Relaxed crystal structures

LiHg2GaS4 (I-4), relaxed in r2SCAN+rVV10:
{"group": "I-4", "cell": {"a": 5.627, "c": 11.272}, "sites": [["Hg", "2a", 0, 0, 0], ["Hg", "2c", 0, 0.5, 0.25], ["Li", "2b", 0, 0, 0.5], ["Ga", "2d", 0, 0.5, 0.75], ["S", "8g", 0.2846, 0.2413, 0.1282]]}

HgZnS2 (Pna21), relaxed in r2SCAN+rVV10:
{"group": "Pna2_1", "cell": {"a": 6.835, "b": 7.964, "c": 6.522}, "sites": [["Zn", "4a", 0.0788, 0.1258, 0], ["Hg", "4a", 0.412, 0.1247, 0.503], ["S", "4a", 0.4033, 0.1398, 0.8932], ["S", "4a", 0.0659, 0.1097, 0.3559]]}

MgHg4Zn3S8 (P-4), relaxed in r2SCAN+rVV10:
{"group": "P-4", "cell": {"a": 5.679, "c": 11.216}, "sites": [["Hg", "1a", 0, 0, 0], ["Hg", "1d", 0.5, 0.5, 0.5], ["Hg", "2g", 0, 0.5, 0.2542], ["Zn", "1b", 0, 0, 0.5], ["Mg", "1c", 0.5, 0.5, 0], ["Zn", "2g", 0, 0.5, 0.7457], ["S", "4h", 0.2773, 0.2422, 0.1308], ["S", "4h", 0.7835, 0.7496, 0.6228]]}

LiHg2InS4 (I-42m), relaxed in r2SCAN+rVV10:
{"group": "I-42m", "cell": {"a": 5.796, "c": 11.412}, "sites": [["Li", "2a", 0, 0, 0], ["In", "2b", 0, 0, 0.5], ["Hg", "4d", 0, 0.5, 0.25], ["S", "8i", 0.2461, 0.2461, 0.1168]]}
